Relaxed surfaces of VP2O7 (P21)

Miller indices refer to the conventional cell with roughly a = 4.8 Å, b = 7.9 Å, c = 6.9 Å, beta = 107.5°. A slab's termination, or an adsorbate's site, needn't be the most stable one. Unless it was free, the lattice is the bulk crystal's, which may come from another functional.

A (001) slab with OH added as an adsorbate (1 H, 57 O, 16 P and 8 V atoms, net moment 7 μB), relaxed in r2SCAN+U with the first 26 atoms held:
82
Lattice="4.803 7.9064 0 -4.803 7.9064 0 0 0 28.9865" pbc="T T F"
O 1.915 4.399 5.943
O 1.916 12.307 5.944
P 1.911 3.713 7.215
P 1.911 11.619 7.215
O -1.997 10.369 7.408
O 2.807 10.37 7.409
O 0.497 3.225 7.708
O 0.497 11.13 7.707
O -2.407 4.725 8.411
O 2.398 4.725 8.41
V -0.601 2.093 8.57
V -0.602 9.998 8.568
O -1.545 8.428 9.132
O 3.259 8.428 9.133
O -3.836 9.411 9.573
O 0.967 9.409 9.57
P -1.889 4.502 9.876
P -1.888 12.407 9.875
O -1.238 3.101 9.956
O -3.422 6.981 10.024
O 1.382 6.98 10.024
P -2.825 8.377 9.97
P 1.978 8.376 9.97
O -1.238 11.006 9.956
O -0.842 5.546 10.173
O -0.841 13.451 10.172
O 1.715 4.528 10.817
O 1.715 12.438 10.82
V 0.592 5.922 11.429
V 0.593 13.835 11.428
O 2.402 8.749 11.47
O -2.397 8.75 11.467
O -0.465 7.295 12.132
O 4.335 7.298 12.133
O -0.133 4.592 12.642
O -2.806 6.545 12.648
O 1.998 6.535 12.645
P -1.865 7.737 12.579
P 2.932 7.732 12.579
O -0.139 12.51 12.651
O 0.933 2.602 13.833
O 3.025 8.534 13.847
O -1.76 8.55 13.838
O 0.919 10.515 13.832
P -0.027 3.78 13.905
P -0.018 11.708 13.915
O -1.421 3.32 14.343
O -1.401 11.259 14.396
O 0.499 4.804 15.013
O 0.53 12.735 15.012
V -2.476 9.88 15.061
V 2.29 9.867 15.055
O -3.637 8.494 15.643
O 1.16 8.497 15.677
O -1.091 9.421 16.338
O 3.722 9.518 16.311
O 1.549 3.039 16.446
P 0.954 4.441 16.501
O 4.138 7.083 16.536
O 1.561 10.977 16.464
P 0.997 12.382 16.5
P -0.02 0.582 16.59
P -0.035 8.378 16.636
O -0.594 6.968 16.667
O -2.777 5.525 16.842
O 2.004 5.452 16.876
O -0.278 4.471 17.387
O -0.263 12.447 17.377
V 3.531 6.056 17.908
O 0.488 0.848 18.056
V -1.373 5.921 18.148
O 0.539 8.69 18.087
O -2.378 7.299 18.693
O 2.381 7.13 18.804
O 0.118 14.41 19.074
O 0.037 6.477 19.152
P -3.794 7.754 19.23
O -1.952 4.718 19.253
P 1.002 7.701 19.279
H -1.612 3.818 19.369
O -3.748 8.445 20.502
O 1.023 8.391 20.552

A (001) slab with O added as an adsorbate (57 O, 16 P and 8 V atoms, net moment 6 μB), relaxed in r2SCAN+U with the first 26 atoms held:
81
Lattice="4.803 7.9064 0 -4.803 7.9064 0 0 0 28.9865" pbc="T T F"
O 1.915 4.399 5.943
O 1.916 12.307 5.944
P 1.911 3.713 7.215
P 1.911 11.619 7.215
O -1.997 10.369 7.408
O 2.807 10.37 7.409
O 0.497 3.225 7.708
O 0.497 11.13 7.707
O -2.407 4.725 8.411
O 2.398 4.725 8.41
V -0.601 2.093 8.57
V -0.602 9.998 8.568
O -1.545 8.428 9.132
O 3.259 8.428 9.133
O -3.836 9.411 9.573
O 0.967 9.409 9.57
P -1.889 4.502 9.876
P -1.888 12.407 9.875
O -1.238 3.101 9.956
O -3.422 6.981 10.024
O 1.382 6.98 10.024
P -2.825 8.377 9.97
P 1.978 8.376 9.97
O -1.238 11.006 9.956
O -0.842 5.546 10.173
O -0.841 13.451 10.172
O 1.72 4.535 10.824
O 1.714 12.434 10.815
V 0.584 5.923 11.433
V 0.598 13.825 11.431
O -2.399 8.751 11.466
O 2.402 8.752 11.468
O -0.469 7.295 12.116
O 4.326 7.297 12.177
O -2.804 6.539 12.634
P -1.866 7.737 12.577
P 2.921 7.737 12.58
O -0.077 12.475 12.64
O -0.149 4.607 12.652
O 1.98 6.554 12.671
O 0.949 2.623 13.808
O -1.753 8.536 13.837
O 2.977 8.609 13.822
P -0.009 3.795 13.913
O 0.99 10.503 13.879
P 0.008 11.678 13.915
O -1.385 11.231 14.334
O -1.395 3.31 14.369
O 0.5 4.81 15.024
O 0.562 12.698 15.004
V -2.501 9.869 15.067
V 2.361 9.852 15.117
O -3.633 8.508 15.615
O 1.19 8.509 15.654
O 3.702 9.358 16.234
O -1.049 9.521 16.284
O 1.526 3.028 16.447
O 1.638 10.948 16.355
P 0.977 4.444 16.519
P 0.978 12.371 16.51
O -0.575 14.812 16.482
P -0.016 0.363 16.57
O -0.63 7.083 16.564
P -0.007 8.487 16.626
O 2.044 5.456 16.824
O -2.757 5.422 16.9
O -0.267 4.519 17.403
O -0.246 12.275 17.366
V -1.223 6.085 17.995
O -4.306 8.618 18.015
O 0.513 8.786 18.062
V 3.371 5.742 18.234
O 2.468 7.331 18.597
O -2.424 7.133 18.792
O 0.166 6.533 19.095
O 0.067 14.286 19.128
P 1.121 7.766 19.227
O 2.766 4.761 19.275
P -3.858 7.638 19.254
O -3.849 8.383 20.492
O 1.15 8.461 20.495

A (001) slab with O added as an adsorbate (57 O, 16 P and 8 V atoms, net moment 6 μB), relaxed in r2SCAN+U with the first 26 atoms held:
81
Lattice="4.803 7.9064 0 -4.803 7.9064 0 0 0 28.9865" pbc="T T F"
O 1.915 4.399 5.943
O 1.916 12.307 5.944
P 1.911 3.713 7.215
P 1.911 11.619 7.215
O -1.997 10.369 7.408
O 2.807 10.37 7.409
O 0.497 3.225 7.708
O 0.497 11.13 7.707
O -2.407 4.725 8.411
O 2.398 4.725 8.41
V -0.601 2.093 8.57
V -0.602 9.998 8.568
O -1.545 8.428 9.132
O 3.259 8.428 9.133
O -3.836 9.411 9.573
O 0.967 9.409 9.57
P -1.889 4.502 9.876
P -1.888 12.407 9.875
O -1.238 3.101 9.956
O -3.422 6.981 10.024
O 1.382 6.98 10.024
P -2.825 8.377 9.97
P 1.978 8.376 9.97
O -1.238 11.006 9.956
O -0.842 5.546 10.173
O -0.841 13.451 10.172
O 1.715 4.529 10.817
O 1.716 12.436 10.819
V 0.592 5.929 11.425
V 0.599 13.83 11.437
O 2.404 8.748 11.466
O -2.401 8.755 11.468
O -0.463 7.309 12.128
O 4.335 7.293 12.142
O -0.148 4.618 12.646
O -2.8 6.545 12.645
O 1.995 6.537 12.642
P -1.864 7.743 12.577
P 2.932 7.732 12.577
O -0.083 12.502 12.684
O 0.913 2.629 13.819
O -1.768 8.55 13.841
O 3.012 8.55 13.833
P -0.035 3.818 13.913
O 0.935 10.488 13.891
P -0.011 11.68 13.942
O -1.41 3.388 14.408
O -1.416 11.249 14.367
O 0.535 4.849 15.005
V -2.546 9.877 15.044
V 2.356 9.855 15.093
O 0.537 12.686 15.069
O -3.623 8.508 15.663
O 1.155 8.456 15.688
O 3.732 9.416 16.289
O -1.091 9.554 16.32
O 1.49 3.047 16.454
P 0.96 4.46 16.497
O 1.538 10.892 16.492
P -0.043 0.411 16.601
O -0.724 7.131 16.586
P -0.019 8.564 16.626
P 0.934 12.288 16.556
O -0.585 14.845 16.574
O 1.992 5.477 16.892
O -2.779 5.369 16.976
O -0.348 4.54 17.322
O -0.281 12.321 17.439
V -1.29 6.092 17.852
O -4.289 8.654 18.059
O 0.424 8.758 18.11
V 3.362 5.759 18.266
O -2.427 7.112 18.743
O 2.381 7.328 18.682
O 0.044 6.472 18.954
P 1.012 7.721 19.24
O 0.036 14.342 19.189
O 2.773 4.781 19.321
P -3.85 7.667 19.259
O -3.72 8.382 20.511
O 0.891 8.285 20.565

A (001) slab with O2H added as an adsorbate (1 H, 58 O, 16 P and 8 V atoms, net moment 7 μB), relaxed in r2SCAN+U with the first 26 atoms held:
83
Lattice="4.803 7.9064 0 -4.803 7.9064 0 0 0 28.9865" pbc="T T F"
O 1.915 4.399 5.943
O 1.916 12.307 5.944
P 1.911 3.713 7.215
P 1.911 11.619 7.215
O -1.997 10.369 7.408
O 2.807 10.37 7.409
O 0.497 3.225 7.708
O 0.497 11.13 7.707
O -2.407 4.725 8.411
O 2.398 4.725 8.41
V -0.601 2.093 8.57
V -0.602 9.998 8.568
O -1.545 8.428 9.132
O 3.259 8.428 9.133
O -3.836 9.411 9.573
O 0.967 9.409 9.57
P -1.889 4.502 9.876
P -1.888 12.407 9.875
O -1.238 3.101 9.956
O -3.422 6.981 10.024
O 1.382 6.98 10.024
P -2.825 8.377 9.97
P 1.978 8.376 9.97
O -1.238 11.006 9.956
O -0.842 5.546 10.173
O -0.841 13.451 10.172
O 1.716 4.531 10.818
O 1.716 12.435 10.819
V 0.592 5.928 11.429
V 0.592 13.828 11.428
O -2.399 8.748 11.47
O 2.403 8.75 11.468
O -0.471 7.293 12.143
O 4.335 7.294 12.13
O -0.136 4.593 12.642
O -2.81 6.538 12.648
O 1.996 6.542 12.648
P -1.874 7.734 12.585
P 2.936 7.734 12.577
O -0.138 12.495 12.638
O 0.907 2.6 13.845
O 3.041 8.545 13.838
O 0.92 10.502 13.831
P -0.03 3.797 13.911
O -1.784 8.539 13.852
P -0.035 11.681 13.898
O -1.43 11.233 14.343
O -1.422 3.348 14.369
O 0.501 4.823 15.01
O 0.496 12.708 15.005
V -2.517 9.876 15.065
V 2.326 9.875 15.054
O 1.168 8.497 15.643
O -3.63 8.507 15.705
O 3.721 9.441 16.323
O -1.069 9.529 16.324
O 1.551 10.947 16.447
O 1.554 3.082 16.467
P 0.963 4.479 16.504
O -0.664 7.083 16.531
P 0.956 12.346 16.488
P -0.019 8.483 16.592
P -0.033 0.494 16.651
O 4.192 6.991 16.656
O 1.978 5.538 16.844
O -2.827 5.469 16.872
O -0.302 4.53 17.37
O -0.294 12.368 17.368
V -1.294 6.07 17.913
V 3.423 5.976 18.104
O -4.296 8.709 18.106
O 0.502 8.743 18.057
H -0.813 11.243 18.579
O -2.418 7.17 18.77
O 2.397 7.259 18.786
O 0.092 6.493 19.089
O 0.07 14.365 19.161
P -3.813 7.698 19.289
P 0.969 7.749 19.268
O -1.487 11.286 19.317
O -1.9 12.551 19.252
O 0.975 8.466 20.523
O -3.76 8.387 20.56

A (001) slab with O2H added as an adsorbate (1 H, 58 O, 16 P and 8 V atoms, net moment 7 μB), relaxed in r2SCAN+U with the first 26 atoms held:
83
Lattice="4.803 7.9064 0 -4.803 7.9064 0 0 0 28.9865" pbc="T T F"
O 1.915 4.399 5.943
O 1.916 12.307 5.944
P 1.911 3.713 7.215
P 1.911 11.619 7.215
O -1.997 10.369 7.408
O 2.807 10.37 7.409
O 0.497 3.225 7.708
O 0.497 11.13 7.707
O -2.407 4.725 8.411
O 2.398 4.725 8.41
V -0.601 2.093 8.57
V -0.602 9.998 8.568
O -1.545 8.428 9.132
O 3.259 8.428 9.133
O -3.836 9.411 9.573
O 0.967 9.409 9.57
P -1.889 4.502 9.876
P -1.888 12.407 9.875
O -1.238 3.101 9.956
O -3.422 6.981 10.024
O 1.382 6.98 10.024
P -2.825 8.377 9.97
P 1.978 8.376 9.97
O -1.238 11.006 9.956
O -0.842 5.546 10.173
O -0.841 13.451 10.172
O 1.716 4.531 10.818
O 1.715 12.435 10.818
V 0.595 5.929 11.429
V 0.591 13.828 11.428
O -2.399 8.749 11.47
O 2.405 8.751 11.467
O -0.468 7.297 12.135
O 4.336 7.294 12.134
O -2.806 6.535 12.645
O 1.997 6.546 12.648
P -1.871 7.732 12.579
P 2.937 7.738 12.58
O -0.137 12.49 12.634
O -0.13 4.607 12.658
O 0.916 2.602 13.838
O -1.78 8.536 13.846
O 3.04 8.55 13.84
O 0.926 10.503 13.836
P -0.017 3.799 13.919
P -0.03 11.685 13.901
O -1.424 11.234 14.35
O -1.406 3.354 14.388
O 0.531 4.817 15.025
O 0.507 12.715 14.997
V -2.51 9.865 15.058
V 2.325 9.883 15.063
O -3.639 8.49 15.679
O 1.177 8.496 15.657
O 3.72 9.438 16.336
O -1.076 9.512 16.304
O 1.543 10.955 16.447
O 1.546 3.048 16.472
P 0.97 4.446 16.518
O -0.658 7.074 16.528
P 0.951 12.357 16.491
P -0.03 0.488 16.639
P -0.018 8.482 16.595
O 4.197 6.987 16.668
O -2.815 5.47 16.873
O 1.986 5.49 16.909
O -0.304 4.507 17.372
O -0.298 12.403 17.356
V -1.277 6.055 17.903
V 3.449 5.928 18.116
O -4.263 8.695 18.09
O 0.474 8.741 18.064
O 2.417 7.293 18.707
O -2.402 7.145 18.796
O 0.122 6.473 19.065
P 1.004 7.734 19.233
O 0.067 14.376 19.153
P -3.791 7.699 19.277
O -1.855 12.628 19.328
O -1.033 11.656 19.832
H -1.65 11.131 20.376
O -3.743 8.41 20.54
O 1.008 8.417 20.512

A (001) slab (56 O, 16 P and 8 V atoms, net moment 8 μB), relaxed in r2SCAN+U with the first 26 atoms held:
80
Lattice="4.803 7.9064 0 -4.803 7.9064 0 0 0 28.9865" pbc="T T F"
O 1.915 4.399 5.943
O 1.916 12.307 5.944
P 1.911 3.713 7.215
P 1.911 11.619 7.215
O -1.997 10.369 7.408
O 2.807 10.37 7.409
O 0.497 3.225 7.708
O 0.497 11.13 7.707
O -2.407 4.725 8.411
O 2.398 4.725 8.41
V -0.601 2.093 8.57
V -0.602 9.998 8.568
O -1.545 8.428 9.132
O 3.259 8.428 9.133
O -3.836 9.411 9.573
O 0.967 9.409 9.57
P -1.889 4.502 9.876
P -1.888 12.407 9.875
O -1.238 3.101 9.956
O -3.422 6.981 10.024
O 1.382 6.98 10.024
P -2.825 8.377 9.97
P 1.978 8.376 9.97
O -1.238 11.006 9.956
O -0.842 5.546 10.173
O -0.841 13.451 10.172
O 1.716 4.53 10.818
O 1.716 12.437 10.819
V 0.592 5.925 11.429
V 0.593 13.832 11.429
O 2.404 8.749 11.469
O -2.399 8.75 11.468
O -0.469 7.295 12.135
O 4.333 7.293 12.136
O -0.135 4.595 12.645
O -2.808 6.543 12.648
O 1.995 6.541 12.649
P -1.869 7.737 12.58
P 2.933 7.735 12.581
O -0.13 12.497 12.644
O 0.903 2.591 13.836
O -1.77 8.547 13.842
O 3.031 8.545 13.843
O 0.903 10.492 13.841
P -0.036 3.784 13.906
P -0.033 11.688 13.906
O -1.435 11.249 14.35
O -1.435 3.341 14.352
O 0.494 4.798 15.018
O 0.498 12.702 15.017
V -2.498 9.881 15.055
V 2.306 9.878 15.059
O -3.619 8.485 15.664
O 1.182 8.483 15.671
O -1.064 9.502 16.312
O 3.741 9.497 16.315
O 1.515 3.028 16.461
P 0.92 4.424 16.517
O -0.671 7.057 16.533
O 4.141 7.051 16.527
O 1.52 10.935 16.464
P 0.923 12.33 16.517
P -0.014 0.547 16.608
P -0.019 8.458 16.611
O -2.87 5.458 16.916
O 1.931 5.456 16.917
O -0.361 4.476 17.354
O -0.359 12.381 17.352
V -1.302 6.047 17.919
V 3.5 6.047 17.914
O -4.297 8.676 18.073
O 0.495 8.685 18.078
O -2.401 7.173 18.788
O 2.403 7.189 18.768
O 0.095 6.419 19.076
O 0.089 14.322 19.076
P -3.817 7.665 19.272
P 0.99 7.67 19.267
O -3.827 8.351 20.543
O 0.987 8.351 20.542
